Relaxed structures from a DFT study of SiHF3 adsorbed on Ni-terminated δ-Ni2Si(100) (axes b < a < c)

They can include metastable forms and reference structures, such as a clean host or a free molecule. Learned potentials proposed many of the starting structures, and made any amorphous part.

A slab (F3HNi48Si25), relaxed in rev-vdW-DF2 with the first 32 atoms held:
77
Lattice="10.2355 0 0 -0.551 10.2207 0 0 0 22.5" pbc="T T F"
Ni 0.311 1.679 6
Ni 7.85 4.234 6
Ni 5.154 6.789 6
Ni 2.457 9.344 6
Ni 4.737 0.949 6.646
Ni 2.041 3.504 6.646
Ni 9.58 6.059 6.646
Ni 6.883 8.614 6.646
Si 9.008 0.055 6.872
Si 6.311 2.61 6.872
Si 3.615 5.165 6.872
Si 0.918 7.72 6.872
Si 2.542 1.332 7.232
Si -0.155 3.887 7.232
Si 7.384 6.443 7.232
Si 4.687 8.998 7.232
Ni 8.507 2.226 7.459
Ni 5.81 4.782 7.459
Ni 3.114 7.337 7.459
Ni 0.417 9.892 7.459
Ni 6.777 0.401 8.104
Ni 4.081 2.956 8.104
Ni 1.384 5.511 8.104
Ni 8.923 8.067 8.104
Ni 0.762 2.154 8.508
Ni 8.3 4.709 8.508
Ni 5.604 7.264 8.508
Ni 2.907 9.819 8.508
Ni 9.268 0.329 9.154
Ni 6.571 2.884 9.154
Ni 3.874 5.439 9.154
Ni 1.178 7.994 9.154
Si 4.994 1.227 9.334
Si 2.299 3.778 9.341
Si 9.843 6.329 9.339
Si 7.141 8.887 9.302
Si 8.727 2.462 9.789
Si 6.036 5.016 9.788
Si 3.337 7.573 9.792
Si 0.644 10.126 9.784
Ni 2.775 1.578 9.927
Ni 0.079 4.134 9.924
Ni 7.618 6.691 9.906
Ni 4.917 9.243 9.907
Ni 4.488 3.403 10.537
Ni 1.802 5.955 10.544
Ni 7.17 0.842 10.58
Ni 9.346 8.488 10.564
Ni 0.352 1.722 11.038
Ni 7.894 4.279 11.037
Ni 2.5 9.39 11.046
Ni 5.184 6.813 11.059
Ni 6.856 8.591 11.517
Ni 4.728 0.916 11.563
Ni 2.021 3.486 11.571
Ni 9.555 6.045 11.574
Si 8.958 0.006 12.097
Ni 8.487 2.22 12.221
Si 6.245 2.516 12.244
Ni 5.79 4.734 12.226
Si 7.364 6.418 12.212
Ni 3.076 7.316 12.229
Si 4.678 8.966 12.226
Ni 0.401 9.867 12.212
Si 2.53 1.32 12.251
Si -0.166 3.88 12.254
Si 3.551 5.101 12.271
Si 0.834 7.644 12.293
Ni 4.042 2.92 12.892
Ni 1.349 5.472 12.905
Ni 8.866 8.043 12.934
Ni 6.781 0.301 12.987
H 6.275 0.816 14.307
F 8.049 8.572 14.859
Si 6.864 9.738 14.943
F 5.748 8.946 15.77
F 8.113 0.543 15.951

A slab (F3HNi48Si25), relaxed in rev-vdW-DF2 with the first 32 atoms held:
77
Lattice="10.2355 0 0 -0.551 10.2207 0 0 0 22.5" pbc="T T F"
Ni 0.311 1.679 6
Ni 7.85 4.234 6
Ni 5.154 6.789 6
Ni 2.457 9.344 6
Ni 4.737 0.949 6.646
Ni 2.041 3.504 6.646
Ni 9.58 6.059 6.646
Ni 6.883 8.614 6.646
Si 9.008 0.055 6.872
Si 6.311 2.61 6.872
Si 3.615 5.165 6.872
Si 0.918 7.72 6.872
Si 2.542 1.332 7.232
Si -0.155 3.887 7.232
Si 7.384 6.443 7.232
Si 4.687 8.998 7.232
Ni 8.507 2.226 7.459
Ni 5.81 4.782 7.459
Ni 3.114 7.337 7.459
Ni 0.417 9.892 7.459
Ni 6.777 0.401 8.104
Ni 4.081 2.956 8.104
Ni 1.384 5.511 8.104
Ni 8.923 8.067 8.104
Ni 0.762 2.154 8.508
Ni 8.3 4.709 8.508
Ni 5.604 7.264 8.508
Ni 2.907 9.819 8.508
Ni 9.268 0.329 9.154
Ni 6.571 2.884 9.154
Ni 3.874 5.439 9.154
Ni 1.178 7.994 9.154
Si 5 1.219 9.339
Si 2.299 3.776 9.302
Si 9.836 6.338 9.334
Si 7.141 8.888 9.342
Si 8.73 2.463 9.792
Si 6.037 5.016 9.785
Si 3.334 7.572 9.789
Si 0.642 10.126 9.788
Ni 2.775 1.581 9.906
Ni 0.074 4.133 9.907
Ni 7.617 6.688 9.927
Ni 4.921 9.244 9.924
Ni 7.195 0.845 10.544
Ni 9.33 8.514 10.537
Ni 4.504 3.377 10.565
Ni 1.777 5.952 10.579
Ni 7.892 4.279 11.047
Ni 5.194 6.832 11.038
Ni 2.5 9.389 11.038
Ni 0.342 1.702 11.059
Ni 2.013 3.481 11.517
Ni 4.713 0.935 11.573
Ni 9.57 6.027 11.562
Ni 6.862 8.596 11.572
Si 3.564 5.116 12.098
Si 2.522 1.307 12.211
Ni 8.469 2.205 12.229
Si -0.165 3.856 12.226
Ni 5.794 4.757 12.213
Ni 3.094 7.33 12.221
Si 0.852 7.627 12.245
Ni 0.396 9.844 12.227
Si 6.227 2.535 12.293
Si 7.371 6.43 12.25
Si 4.676 8.991 12.253
Si 8.393 10.211 12.272
Ni 6.742 0.362 12.905
Ni 4.023 2.932 12.936
Ni 8.884 8.029 12.892
Ni 1.385 5.414 12.986
H 0.876 5.936 14.302
F 3.197 3.46 14.854
Si 2.016 4.631 14.942
F 0.899 3.843 15.772
F 2.72 5.654 15.948

A slab (F3HNi48Si25), relaxed in rev-vdW-DF2 with the first 32 atoms held:
77
Lattice="10.2355 0 0 -0.551 10.2207 0 0 0 22.5" pbc="T T F"
Ni 0.311 1.679 6
Ni 7.85 4.234 6
Ni 5.154 6.789 6
Ni 2.457 9.344 6
Ni 4.737 0.949 6.646
Ni 2.041 3.504 6.646
Ni 9.58 6.059 6.646
Ni 6.883 8.614 6.646
Si 9.008 0.055 6.872
Si 6.311 2.61 6.872
Si 3.615 5.165 6.872
Si 0.918 7.72 6.872
Si 2.542 1.332 7.232
Si -0.155 3.887 7.232
Si 7.384 6.443 7.232
Si 4.687 8.998 7.232
Ni 8.507 2.226 7.459
Ni 5.81 4.782 7.459
Ni 3.114 7.337 7.459
Ni 0.417 9.892 7.459
Ni 6.777 0.401 8.104
Ni 4.081 2.956 8.104
Ni 1.384 5.511 8.104
Ni 8.923 8.067 8.104
Ni 0.762 2.154 8.508
Ni 8.3 4.709 8.508
Ni 5.604 7.264 8.508
Ni 2.907 9.819 8.508
Ni 9.268 0.329 9.154
Ni 6.571 2.884 9.154
Ni 3.874 5.439 9.154
Ni 1.178 7.994 9.154
Si 4.995 1.223 9.341
Si 2.304 3.774 9.339
Si 9.838 6.332 9.302
Si 7.139 8.893 9.334
Si 8.733 2.461 9.788
Si 6.034 5.018 9.792
Si 3.341 7.571 9.784
Si 0.637 10.127 9.789
Ni 2.776 1.579 9.924
Ni 0.079 4.136 9.906
Ni 7.614 6.688 9.907
Ni 4.921 9.243 9.927
Ni 7.185 0.848 10.537
Ni 4.499 3.4 10.544
Ni 1.808 5.933 10.564
Ni 9.316 8.507 10.58
Ni 0.355 1.724 11.037
Ni 5.197 6.834 11.047
Ni 2.498 9.388 11.038
Ni 7.881 4.258 11.059
Ni 9.553 6.036 11.517
Ni 4.717 0.931 11.571
Ni 2.017 3.49 11.573
Ni 6.874 8.582 11.563
Si 0.868 7.671 12.096
Ni 8.486 2.179 12.226
Si -0.174 3.862 12.212
Ni 5.773 4.761 12.229
Si 7.375 6.41 12.226
Ni 3.098 7.312 12.212
Ni 0.398 9.885 12.221
Si 8.391 10.182 12.244
Si 2.531 1.325 12.253
Si 6.248 2.546 12.271
Si 3.531 5.09 12.292
Si 4.675 8.985 12.251
Ni 6.739 0.364 12.892
Ni 4.046 2.917 12.905
Ni 1.327 5.488 12.934
Ni 8.927 7.967 12.987
H 8.419 8.483 14.307
F 0.511 6.02 14.859
Si 9.563 7.186 14.944
F 8.449 6.397 15.777
F 0.028 8.215 15.947

A slab (F3HNi48Si25), relaxed in rev-vdW-DF2 with the first 32 atoms held:
77
Lattice="10.2355 0 0 -0.551 10.2207 0 0 0 22.5" pbc="T T F"
Ni 0.311 1.679 6
Ni 7.85 4.234 6
Ni 5.154 6.789 6
Ni 2.457 9.344 6
Ni 4.737 0.949 6.646
Ni 2.041 3.504 6.646
Ni 9.58 6.059 6.646
Ni 6.883 8.614 6.646
Si 9.008 0.055 6.872
Si 6.311 2.61 6.872
Si 3.615 5.165 6.872
Si 0.918 7.72 6.872
Si 2.542 1.332 7.232
Si -0.155 3.887 7.232
Si 7.384 6.443 7.232
Si 4.687 8.998 7.232
Ni 8.507 2.226 7.459
Ni 5.81 4.782 7.459
Ni 3.114 7.337 7.459
Ni 0.417 9.892 7.459
Ni 6.777 0.401 8.104
Ni 4.081 2.956 8.104
Ni 1.384 5.511 8.104
Ni 8.923 8.067 8.104
Ni 0.762 2.154 8.508
Ni 8.3 4.709 8.508
Ni 5.604 7.264 8.508
Ni 2.907 9.819 8.508
Ni 9.268 0.329 9.154
Ni 6.571 2.884 9.154
Ni 3.874 5.439 9.154
Ni 1.178 7.994 9.154
Si 5 1.22 9.347
Si 2.307 3.769 9.324
Si 9.828 6.328 9.26
Si 7.135 8.895 9.348
Si 8.733 2.46 9.788
Si 6.036 5.017 9.796
Si 3.343 7.57 9.795
Si 0.639 10.14 9.782
Ni 2.779 1.578 9.927
Ni 0.085 4.134 9.905
Ni 7.604 6.693 9.901
Ni 4.922 9.243 9.929
Ni 7.198 0.841 10.549
Ni 4.507 3.386 10.538
Ni 1.813 5.934 10.547
Ni 9.296 8.528 10.557
Ni 2.494 9.362 11.046
Ni 0.37 1.744 11.052
Ni 7.892 4.263 11.068
Ni 5.163 6.818 11.062
Ni 9.553 6.04 11.455
Ni 4.711 0.918 11.575
Ni 2.03 3.525 11.554
Ni 6.864 8.568 11.588
Si 0.864 7.674 11.986
Si 2.525 1.332 12.249
Ni 8.498 2.181 12.227
Si -0.17 3.882 12.226
Ni 5.783 4.742 12.223
Si 7.377 6.412 12.223
Ni 0.387 9.883 12.203
Si 6.254 2.526 12.271
Si 3.547 5.096 12.28
Ni 3.074 7.299 12.305
Si 4.663 8.966 12.256
Si 8.376 10.173 12.3
Ni 6.73 0.347 12.903
Ni 4.05 2.916 12.896
Ni 8.94 7.985 12.933
Ni 1.307 5.553 12.977
H 0.39 4.587 13.784
Si 1.044 6.681 14.866
F 9.76 7.363 14.905
F 1.983 7.93 15.248
F 1.039 5.783 16.192

A slab (F3HNi48Si25), relaxed in rev-vdW-DF2 with the first 32 atoms held:
77
Lattice="10.2355 0 0 -0.551 10.2207 0 0 0 22.5" pbc="T T F"
Ni 0.311 1.679 6
Ni 7.85 4.234 6
Ni 5.154 6.789 6
Ni 2.457 9.344 6
Ni 4.737 0.949 6.646
Ni 2.041 3.504 6.646
Ni 9.58 6.059 6.646
Ni 6.883 8.614 6.646
Si 9.008 0.055 6.872
Si 6.311 2.61 6.872
Si 3.615 5.165 6.872
Si 0.918 7.72 6.872
Si 2.542 1.332 7.232
Si -0.155 3.887 7.232
Si 7.384 6.443 7.232
Si 4.687 8.998 7.232
Ni 8.507 2.226 7.459
Ni 5.81 4.782 7.459
Ni 3.114 7.337 7.459
Ni 0.417 9.892 7.459
Ni 6.777 0.401 8.104
Ni 4.081 2.956 8.104
Ni 1.384 5.511 8.104
Ni 8.923 8.067 8.104
Ni 0.762 2.154 8.508
Ni 8.3 4.709 8.508
Ni 5.604 7.264 8.508
Ni 2.907 9.819 8.508
Ni 9.268 0.329 9.154
Ni 6.571 2.884 9.154
Ni 3.874 5.439 9.154
Ni 1.178 7.994 9.154
Si 5.001 1.218 9.316
Si 2.295 3.781 9.316
Si 9.837 6.335 9.339
Si 7.145 8.886 9.338
Si 8.734 2.464 9.787
Si 6.03 5.014 9.804
Si 3.339 7.576 9.787
Si 0.642 10.129 9.79
Ni 2.777 1.581 9.901
Ni 0.074 4.135 9.92
Ni 7.618 6.689 9.913
Ni 4.923 9.239 9.92
Ni 7.206 0.827 10.536
Ni 1.786 5.962 10.536
Ni 9.344 8.511 10.546
Ni 4.493 3.391 10.582
Ni 0.349 1.718 11.052
Ni 7.866 4.267 11.053
Ni 5.185 6.807 11.053
Ni 2.494 9.384 11.052
Ni 4.712 0.928 11.536
Ni 2.021 3.477 11.536
Ni 9.552 6.029 11.567
Ni 6.855 8.585 11.567
Si 2.536 1.326 12.22
Ni 8.481 2.19 12.218
Si 6.246 2.53 12.18
Si -0.172 3.864 12.245
Si 3.538 5.096 12.18
Si 7.364 6.421 12.232
Ni 3.079 7.309 12.218
Si 4.665 8.979 12.245
Ni 0.396 9.869 12.229
Ni 5.78 4.75 12.302
Si 0.839 7.647 12.275
Si 8.388 10.193 12.275
Ni 6.731 0.361 12.886
Ni 1.347 5.463 12.886
Ni 8.877 8.018 12.901
Ni 4.069 2.944 12.991
H 3.533 2.377 14.275
Si 4.734 3.646 14.987
F 5.847 4.829 14.952
F 5.452 2.524 15.876
F 3.573 4.292 15.882
